Relaxed structures from a DFT study of interstitial H in amorphous In-Ga-Zn oxide (In:Ga:Zn = 2:3:1)

They can include metastable forms and reference structures, such as a clean host or a free molecule. Learned potentials proposed many of the starting structures, and made any amorphous part.

A periodic cell (Ga36HIn24O102Zn12, charge -1), relaxed in HSE06:
175
Lattice="12.9499 0 0 0 12.9499 0 0 0 12.9499" pbc="T T T"
In 11.615 3.143 0.143
O 7.91 6.422 0.217
O 0.295 6.869 0.171
Ga 0.304 12.787 0.315
Zn 10.137 10.537 0.371
O 0.283 1.751 0.476
O 6.353 8.856 0.595
O 5.04 0.77 0.691
Zn 9.611 5.739 0.79
O 6.766 11.437 0.976
O 1.5 11.593 1.202
In 6.536 5.184 1.262
O 10.1 2.119 1.498
O 3.079 5.527 1.453
In 3.003 0.178 1.643
O 2.616 2.436 1.569
Ga 8.341 2.557 1.609
In 12.302 8.338 1.557
O 5.424 3.417 1.69
O 12.617 4.156 1.685
O 9.441 12.291 1.723
O 12.112 12.563 1.81
In 1.065 5.65 1.874
O 10.45 7.016 1.93
O 1.917 8.458 1.874
Ga 7.683 12.571 2.029
In 3.919 7.714 2.127
Ga 6.601 9.874 2.138
O 8.235 4.31 2.242
O 10.085 9.75 2.173
Ga 10.786 0.722 2.5
O 7.355 1.302 2.557
Zn 5.432 1.382 2.635
In 0.713 2.444 2.576
O 5.642 6.516 2.568
In 3.663 3.936 2.763
O 4.924 9.554 2.84
O 7.719 8.502 3.048
O 4.394 12.494 3
O 0.074 6.923 3.11
Ga 9.547 8.252 3.072
In 0.554 11.631 3.13
O 12.797 9.583 3.245
O 1.627 0.579 3.3
Ga 9.543 11.16 3.306
O 7.566 11.252 3.427
O 11.973 1.863 3.532
Zn 11.413 6.014 3.499
O 1.625 4.15 3.641
Ga 1.573 8.713 3.766
Ga 4.059 10.882 3.805
Ga 6.723 7.18 3.884
O 4.366 2.178 4.058
Ga 8.486 4.284 4.116
O 3.097 7.652 4.091
O 10.217 12.739 4.058
O 2.249 10.576 4.157
O 9.246 2.525 4.449
O 8.063 6.097 4.532
O 10.594 7.603 4.529
O 4.418 4.778 4.606
O 10.278 4.913 4.557
Zn 2.801 1.209 4.738
O 9.927 10.085 4.746
In 11.197 3.023 5.013
O 7.055 3.491 5.109
In 11.839 9.303 5.17
O 12.575 11.554 5.203
Zn 6.836 11.727 5.233
Ga 5.245 3.285 5.272
O 5.807 7.689 5.372
O 4.956 11.103 5.396
Ga 1.393 4.342 5.5
In 3.983 6.533 5.591
O 0.832 8.717 5.624
Ga 9.499 6.597 5.703
Ga 11.087 12.661 5.652
Ga 8.075 2.012 5.765
O 6.945 0.596 5.872
O 2.201 2.808 6.044
O 12.541 4.324 6.015
O 1.966 5.976 6.132
O 2.323 0.189 6.277
O 11.363 1.388 6.314
O 8.692 8.184 6.41
In 1.352 11.348 6.37
Ga 9.398 10.021 6.519
O 7.556 10.408 6.578
Ga 6.866 8.474 6.672
Ga 1.111 7.433 6.902
O 10.074 11.82 6.948
O 5.202 2.768 7.032
Ga 4.372 10.755 7.077
O 11.144 9.464 7.234
Ga 1.881 1.628 7.402
O 8.862 2.461 7.402
O 9.835 5.949 7.379
O 2.698 10.255 7.441
Zn 5.828 0.875 7.476
O 12.36 6.989 7.53
O 4.467 5.959 7.579
Ga 12.174 5.118 7.693
O 5.448 9.32 7.674
O 5.204 12.058 8.136
Ga 4.994 4.232 8.175
O 7.003 7.317 8.201
O 0.438 11.761 8.239
In 10.903 1.889 8.256
Zn 6.726 10.786 8.321
O 0.319 1.748 8.442
O 2.179 7.737 8.369
Ga 8.769 6.929 8.543
In 11.434 11.253 8.473
O 0.811 4.83 8.617
O 2.966 1.121 8.836
O 11.281 3.879 8.777
Ga 7.781 2.74 8.884
Ga 11.627 8.025 8.945
O 7.063 1.031 9.032
In 5.09 7.707 9.027
O 3.43 3.881 9.051
O 6.559 4.122 9.133
In 2.57 5.796 9.087
O 9.757 8.4 9.24
O 11.023 0.22 9.41
In 2.114 9.669 9.46
O 12.8 9.323 9.603
O 8.055 10.968 9.623
In 1.081 0.176 9.789
Zn 0.314 3.352 9.767
Zn 4.292 12.719 9.891
O 8.659 5.939 10.114
O 4.037 9.102 10.12
Ga 3.278 2.466 10.184
O 9.024 3.042 10.179
O 4.575 6.079 10.244
O 2.598 11.694 10.207
O 11.694 6.619 10.282
Ga 7.434 12.654 10.269
Ga 9.245 9.768 10.392
In 10.368 4.791 10.499
O 10.803 10.776 10.458
In 6.696 5.655 10.688
O 4.782 1.634 10.796
O 1.48 2.126 10.818
O 6.533 7.858 11.029
O 5.878 12.066 11.035
O 1.9 6.129 11.078
Ga 10.697 12.807 11.214
O 8.752 0.252 11.348
Ga 12.562 10.152 11.338
O 12.461 4.271 11.408
Ga 0.097 6.037 11.423
O 12.845 12.165 11.51
O 1.452 9.65 11.624
Ga 9.02 2.071 11.729
O 10.837 1.685 11.793
In 4.914 9.069 11.971
O 3.305 3.473 12.058
O 8.943 9.34 12.137
In 3.642 5.582 12.181
Zn 2.451 11.305 12.176
O 5.723 4.788 12.318
O 9.987 4.364 12.539
Ga 7.651 8.1 12.509
O 2.375 0.396 12.607
In 5.337 2.601 12.575
H 10.604 12.019 12.638
Ga 1.999 2.228 12.66
O 7.605 2.495 12.847
Zn 1.846 8.222 12.841
Ga 5.455 12.115 12.814
O 3.757 7.611 12.919
O 11.84 9.572 12.917
O 4.182 10.81 12.867

A periodic cell (Ga36HIn24O102Zn12, charge -1), relaxed in r2SCAN:
175
Lattice="12.9499 0 0 0 12.9499 0 0 0 12.9499" pbc="T T T"
O 7.876 6.334 0.147
O 0.288 6.894 0.108
In 11.653 3.222 0.152
O 11.895 9.681 0.2
Ga 0.408 12.9 0.304
Zn 10.024 10.418 0.401
O 0.306 1.883 0.502
O 6.378 8.786 0.545
O 5.04 0.762 0.674
Zn 9.526 5.574 0.754
O 6.78 11.372 0.93
In 6.516 5.16 1.235
O 1.561 11.591 1.17
O 10.063 2.045 1.412
O 3.091 5.532 1.413
In 3.057 0.205 1.63
O 2.652 2.487 1.558
Ga 8.312 2.524 1.61
In 12.231 8.288 1.614
O 9.52 12.095 1.577
O 5.447 3.384 1.709
O 12.16 12.584 1.721
O 12.507 4.264 1.784
In 1.079 5.711 1.849
O 1.885 8.425 1.834
O 10.388 6.826 1.891
Ga 7.774 12.476 1.946
In 3.9 7.687 2.077
Ga 6.621 9.795 2.096
O 8.259 4.292 2.215
O 10.078 9.546 2.204
Ga 10.816 0.691 2.427
O 7.389 1.192 2.498
In 0.745 2.482 2.6
O 5.584 6.444 2.584
Zn 5.477 1.361 2.67
In 3.698 3.978 2.794
O 4.931 9.53 2.797
Ga 9.458 8.027 3.03
O 4.429 12.512 3.035
O 0.011 6.907 3.12
O 7.656 8.413 3.052
In 0.568 11.634 3.101
O 12.832 9.585 3.248
O 1.65 0.585 3.268
Ga 9.596 11.021 3.271
Zn 11.402 5.831 3.399
O 7.636 11.164 3.358
O 11.968 1.837 3.463
O 1.639 4.181 3.622
Ga 1.605 8.731 3.743
Ga 4.124 10.87 3.801
Ga 6.637 7.117 3.928
O 10.237 12.664 3.945
O 3.079 7.623 4.048
O 4.37 2.189 4.051
Ga 8.46 4.256 4.103
O 2.303 10.578 4.134
O 9.217 2.465 4.346
O 8.047 6.072 4.495
O 10.558 7.51 4.487
O 10.253 4.853 4.577
Zn 2.851 1.144 4.73
O 4.34 4.801 4.723
O 10.005 10.091 4.794
In 11.162 2.945 4.979
O 7.028 3.439 5.078
In 11.849 9.158 5.113
O 12.627 11.542 5.188
Zn 6.952 11.619 5.179
Ga 5.208 3.284 5.325
O 5.763 7.672 5.428
O 5.058 11.037 5.381
Ga 1.397 4.31 5.489
O 0.898 8.771 5.631
Ga 11.089 12.572 5.568
Ga 8.078 1.954 5.697
Ga 9.511 6.506 5.715
In 3.861 6.621 5.702
O 7.049 0.477 5.804
O 2.22 2.764 6.021
O 12.551 4.167 5.981
O 1.821 5.987 6.129
O 2.296 0.104 6.241
O 11.349 1.298 6.256
In 1.44 11.167 6.292
O 8.707 8.122 6.416
Ga 9.456 9.937 6.554
O 7.642 10.392 6.586
Ga 6.887 8.415 6.716
O 10.124 11.773 6.935
O 5.246 2.488 6.998
Ga 0.987 7.468 6.962
Ga 4.524 10.724 7.093
H 5.141 5.199 7.153
O 12.146 6.871 7.242
O 11.254 9.407 7.203
O 8.89 2.409 7.33
Zn 5.979 0.727 7.435
Ga 1.872 1.554 7.356
O 9.665 5.785 7.382
O 2.854 10.168 7.396
Ga 12.176 5.064 7.592
O 3.474 7.183 7.724
O 5.643 9.389 7.793
Ga 5.107 3.969 8.127
In 10.905 1.829 8.207
O 6.909 7.142 8.168
O 5.306 12.02 8.184
O 0.292 1.641 8.41
Zn 6.952 10.818 8.382
In 11.539 11.254 8.378
O 0.633 11.494 8.379
Ga 8.725 6.914 8.527
O 0.809 4.858 8.581
O 0.81 8.308 8.629
O 11.36 3.82 8.732
O 2.942 1.096 8.819
Ga 11.714 8.09 8.795
Ga 7.864 2.624 8.868
O 3.458 3.83 8.921
O 7.199 0.905 9.026
In 2.607 5.762 9.014
In 5.052 7.802 9.064
O 9.683 8.407 9.108
O 6.567 3.887 9.247
O 10.993 0.107 9.369
In 2.067 9.869 9.396
Zn 0.285 3.365 9.724
O 8.315 11.004 9.68
In 1.132 0.194 9.83
O 11.627 9.756 9.927
Zn 4.389 12.735 9.888
Ga 3.269 2.471 10.135
O 9.178 2.979 10.076
O 8.64 5.929 10.129
O 4.573 6.011 10.112
O 11.71 6.676 10.16
O 3.889 9.116 10.162
O 2.685 11.765 10.302
In 10.396 4.826 10.39
Ga 9.566 9.758 10.445
Ga 7.583 12.626 10.361
In 6.654 5.595 10.6
O 4.763 1.61 10.771
O 1.454 2.192 10.792
O 1.908 6.164 10.969
O 6.441 7.832 10.975
O 5.973 12.025 11.038
Ga 10.638 0.028 11.188
Ga 0.101 6.121 11.326
O 12.426 4.355 11.385
O 8.76 0.433 11.498
O 1.245 9.715 11.495
O 12.813 12.312 11.536
Ga 12.392 10.383 11.559
O 10.445 11.194 11.565
O 10.93 1.739 11.776
Ga 9.09 2.301 11.791
O 3.311 3.505 11.987
In 4.907 9.1 11.96
In 3.632 5.632 12.115
O 9.071 9.067 12.093
Zn 2.425 11.267 12.208
O 5.663 4.807 12.289
O 9.893 4.209 12.439
Ga 7.648 8.007 12.398
O 2.308 0.465 12.611
In 5.339 2.61 12.551
Ga 2.013 2.318 12.652
O 7.568 2.614 12.843
Zn 1.76 8.325 12.784
Ga 5.478 12.11 12.796
O 3.677 7.661 12.86
O 4.171 10.831 12.886

A periodic cell (Ga36HIn24O102Zn12, charge -1), relaxed in HSE06:
175
Lattice="12.9499 0 0 0 12.9499 0 0 0 12.9499" pbc="T T T"
In 11.669 3.203 0.125
O 0.296 6.888 0.1
O 7.871 6.346 0.182
O 11.894 9.655 0.183
Ga 0.406 12.886 0.303
Zn 10.03 10.411 0.395
O 0.315 1.855 0.483
O 6.378 8.805 0.531
O 5.032 0.759 0.674
Zn 9.523 5.578 0.76
O 6.76 11.381 0.953
In 6.509 5.16 1.241
O 1.56 11.599 1.18
O 10.059 2.039 1.41
O 3.076 5.527 1.426
In 3.042 0.209 1.637
O 2.649 2.471 1.558
Ga 8.312 2.523 1.614
In 12.238 8.29 1.613
O 9.513 12.091 1.576
O 5.428 3.399 1.701
O 12.572 4.22 1.713
O 12.166 12.583 1.729
In 1.066 5.698 1.827
O 1.891 8.429 1.843
O 10.387 6.839 1.902
Ga 7.774 12.475 1.955
In 3.886 7.676 2.089
Ga 6.606 9.795 2.091
O 8.241 4.283 2.224
O 10.082 9.555 2.209
Ga 10.827 0.699 2.425
O 7.382 1.192 2.488
In 0.743 2.478 2.578
O 5.588 6.46 2.573
Zn 5.468 1.357 2.664
In 3.684 3.97 2.792
O 4.92 9.53 2.794
Ga 9.453 8.042 3.024
O 7.652 8.424 3.046
O 4.407 12.508 3.027
O 0.01 6.898 3.089
In 0.574 11.633 3.099
O 12.834 9.586 3.245
O 1.639 0.59 3.268
Ga 9.597 11.033 3.264
O 11.965 1.866 3.447
O 7.643 11.172 3.365
Zn 11.383 5.902 3.457
O 1.634 4.161 3.623
Ga 1.606 8.738 3.748
Ga 4.117 10.87 3.799
Ga 6.635 7.128 3.922
O 10.255 12.669 3.937
O 4.373 2.199 4.049
Ga 8.463 4.265 4.107
O 3.078 7.63 4.057
O 2.298 10.578 4.141
O 9.219 2.482 4.367
O 8.047 6.083 4.482
O 10.541 7.535 4.499
O 10.252 4.859 4.583
Zn 2.832 1.17 4.729
O 4.332 4.803 4.718
O 10.017 10.119 4.792
In 11.165 2.953 4.969
O 7.035 3.454 5.091
In 11.847 9.19 5.109
O 12.642 11.547 5.188
Zn 6.95 11.631 5.185
Ga 5.214 3.295 5.318
O 5.762 7.659 5.429
O 5.051 11.043 5.377
Ga 1.398 4.31 5.481
O 0.872 8.748 5.615
Ga 11.099 12.575 5.561
Ga 8.083 1.974 5.715
Ga 9.476 6.533 5.724
In 3.853 6.617 5.697
O 7.067 0.491 5.81
O 2.214 2.771 6.034
O 12.554 4.163 5.976
O 1.812 5.989 6.13
O 2.29 0.121 6.243
O 11.353 1.306 6.241
In 1.442 11.198 6.303
O 8.684 8.153 6.389
Ga 9.452 9.948 6.542
O 7.645 10.411 6.595
Ga 6.876 8.418 6.716
O 10.153 11.772 6.931
O 5.249 2.493 6.986
Ga 0.955 7.462 6.952
H 5.166 5.193 7.142
Ga 4.524 10.727 7.09
O 11.241 9.4 7.197
O 12.138 6.844 7.276
Zn 5.99 0.732 7.432
Ga 1.876 1.561 7.364
O 8.901 2.398 7.35
O 9.611 5.809 7.38
O 2.848 10.188 7.392
Ga 12.214 5.037 7.602
O 3.501 7.14 7.726
O 5.634 9.389 7.787
Ga 5.124 3.962 8.121
In 10.928 1.82 8.188
O 6.909 7.17 8.18
O 5.305 12.022 8.177
O 0.299 1.632 8.419
Zn 6.947 10.818 8.382
In 11.544 11.242 8.376
O 0.625 11.499 8.371
O 0.838 4.831 8.583
Ga 8.711 6.914 8.556
O 0.811 8.312 8.613
O 11.355 3.813 8.726
O 2.943 1.103 8.823
Ga 11.707 8.08 8.806
Ga 7.878 2.626 8.884
O 3.487 3.831 8.937
O 7.196 0.916 9.033
In 2.623 5.745 9.018
In 5.05 7.794 9.059
O 9.685 8.399 9.124
O 6.58 3.893 9.24
O 10.994 0.106 9.355
In 2.075 9.857 9.39
Zn 0.291 3.351 9.735
O 8.302 11.004 9.691
In 1.144 0.186 9.825
O 11.629 9.756 9.92
Zn 4.394 12.735 9.891
Ga 3.279 2.47 10.14
O 9.17 2.997 10.103
O 8.63 5.92 10.147
O 4.578 6.016 10.126
O 11.714 6.664 10.169
O 3.889 9.097 10.158
O 2.683 11.756 10.278
In 10.394 4.82 10.392
Ga 9.559 9.762 10.448
Ga 7.574 12.631 10.361
In 6.644 5.585 10.603
O 4.764 1.619 10.787
O 1.474 2.176 10.793
O 1.914 6.136 10.965
O 6.436 7.816 10.988
O 5.974 12.045 11.049
Ga 10.62 0.025 11.165
Ga 0.107 6.106 11.324
O 12.425 4.345 11.369
O 8.759 0.437 11.482
O 1.252 9.711 11.491
O 12.837 12.293 11.534
Ga 12.4 10.375 11.553
O 10.454 11.194 11.556
O 10.922 1.722 11.782
Ga 9.092 2.299 11.803
O 3.312 3.501 12.002
In 4.896 9.07 11.961
In 3.634 5.62 12.118
O 9.056 9.072 12.088
Zn 2.43 11.274 12.193
O 5.667 4.805 12.294
O 9.921 4.214 12.448
Ga 7.642 8.004 12.403
O 2.323 0.447 12.615
Ga 2.025 2.295 12.65
In 5.338 2.608 12.562
O 7.572 2.61 12.849
Zn 1.762 8.318 12.789
Ga 5.468 12.105 12.803
O 3.678 7.64 12.871
O 4.176 10.814 12.851
